Relaxed crystal structures

Ni6RhCu (Fm-3m), relaxed in r2SCAN:
{"group": "Fm-3m", "cell": {"a": 7.092}, "sites": [["Rh", "4a", 0, 0, 0], ["Cu", "4b", 0.5, 0.5, 0.5], ["Ni", "24d", 0, 0.25, 0.25]]}
